Relaxed surfaces of SrCaIr4 (P-3m1)

Miller indices refer to the conventional cell with roughly a = 5.4 Å, c = 8.8 Å. A slab's termination, or an adsorbate's site, needn't be the most stable one. Unless it was free, the lattice is the bulk crystal's, which may come from another functional.

A (0001) slab with CaIr3Sr beyond the crystal's formula (Ca4Ir15Sr4), relaxed in r2SCAN:
23
Lattice="5.3611 0 0 -2.6805 4.6428 0 0 0 31.8572" pbc="T T F"
Sr 0 3.095 7.645
Ir 1.368 0.79 9.401
Ir 3.993 0.79 9.401
Ir 2.681 3.063 9.401
Ca 0 3.095 10.925
Ir 0 0 11.504
Ca 2.681 1.548 12.073
Ir 0 1.573 13.672
Ir -1.319 3.857 13.672
Ir 1.319 3.857 13.672
Sr 2.681 1.548 15.322
Ir 0 0 15.929
Sr 0 3.095 16.535
Ir 1.362 0.786 18.185
Ir 3.999 0.786 18.185
Ir 2.681 3.07 18.185
Ca 0 3.095 19.784
Ir 0 0 20.353
Ca 2.681 1.548 20.932
Ir 0 1.58 22.456
Ir -1.312 3.853 22.456
Ir 1.312 3.853 22.456
Sr 2.681 1.548 24.212

A (0001) slab with Ir7Sr4 beyond the crystal's formula (Ca2Ir15Sr6), relaxed in r2SCAN:
23
Lattice="5.3611 0 0 -2.6805 4.6428 0 0 0 31.8587" pbc="T T F"
Sr 2.681 1.548 7.564
Ir 0 1.571 9.298
Ir -1.32 3.858 9.298
Ir 1.32 3.858 9.298
Sr 2.681 1.548 10.917
Ir 0 0 11.498
Sr 0 3.095 12.091
Ir 1.361 0.786 13.779
Ir 4 0.786 13.779
Ir 2.681 3.071 13.779
Ca 0 3.095 15.325
Ir 0 0 15.929
Ca 2.681 1.548 16.533
Ir 0 1.571 18.08
Ir -1.32 3.857 18.08
Ir 1.32 3.857 18.08
Sr 2.681 1.548 19.768
Ir 0 0 20.36
Sr 0 3.095 20.942
Ir 1.36 0.785 22.561
Ir 4.001 0.785 22.561
Ir 2.681 3.072 22.561
Sr 0 3.095 24.295

A (0001) slab with Ca4Ir6 beyond the crystal's formula (Ca10Ir30Sr6), relaxed in r2SCAN:
46
Lattice="5.3611 0 0 0 9.2857 0 0 0 31.8572" pbc="T T F"
Sr 2.681 7.736 7.643
Ca 0 3.1 7.863
Ir 1.359 0.803 9.392
Ir 4.002 0.803 9.392
Ir 2.681 3.067 9.392
Ir 1.308 5.419 9.397
Ir 4.053 5.419 9.397
Ir 0 7.702 9.399
Ca 2.681 7.739 10.921
Ca 0 3.096 10.964
Ir 0 0.005 11.5
Ir 2.681 4.64 11.502
Ca 2.681 1.545 12.07
Ca 0 6.193 12.07
Ir 0 1.571 13.676
Ir 1.321 3.856 13.676
Ir 4.041 3.856 13.676
Ir 2.681 6.215 13.67
Ir 1.361 8.499 13.668
Ir 4 8.499 13.668
Sr 2.681 1.546 15.323
Sr 0 6.191 15.319
Ir 0 0 15.929
Ir 2.681 4.643 15.929
Sr 0 3.095 16.538
Sr 2.681 7.74 16.534
Ir 1.361 0.786 18.189
Ir 4 0.786 18.189
Ir 2.681 3.071 18.187
Ir 1.321 5.429 18.182
Ir 4.041 5.429 18.182
Ir 0 7.715 18.181
Ca 0 3.093 19.787
Ca 2.681 7.741 19.787
Ir 2.681 4.646 20.355
Ir 0 9.281 20.357
Ca 2.681 1.546 20.937
Ca 0 6.19 20.893
Ir 0 1.584 22.458
Ir 1.308 3.867 22.46
Ir 4.053 3.867 22.46
Ir 2.681 6.218 22.465
Ir 1.359 8.482 22.465
Ir 4.002 8.482 22.465
Ca 0 6.186 23.994
Sr 2.681 1.55 24.214

A (0001) slab with CaIr3Sr3 beyond the crystal's formula (Ca4Ir15Sr6), relaxed in r2SCAN:
25
Lattice="5.3611 0 0 -2.6805 4.6428 0 0 0 33.0642" pbc="T T F"
Sr 0 0 7.197
Sr 0 3.095 8.473
Ir 1.38 0.797 9.989
Ir 3.981 0.797 9.989
Ir 2.681 3.049 9.989
Ca 0 3.095 11.593
Ir 0 0 12.077
Ca 2.681 1.548 12.702
Ir 0 1.573 14.278
Ir -1.318 3.856 14.278
Ir 1.318 3.856 14.278
Sr 2.681 1.548 15.934
Ir 0 0 16.532
Sr 0 3.095 17.131
Ir 1.362 0.787 18.786
Ir 3.999 0.787 18.786
Ir 2.681 3.07 18.786
Ca 0 3.095 20.362
Ir 0 0 20.987
Ca 2.681 1.548 21.471
Ir 0 1.594 23.075
Ir -1.3 3.846 23.075
Ir 1.3 3.846 23.075
Sr 2.681 1.548 24.591
Sr 0 0 25.867
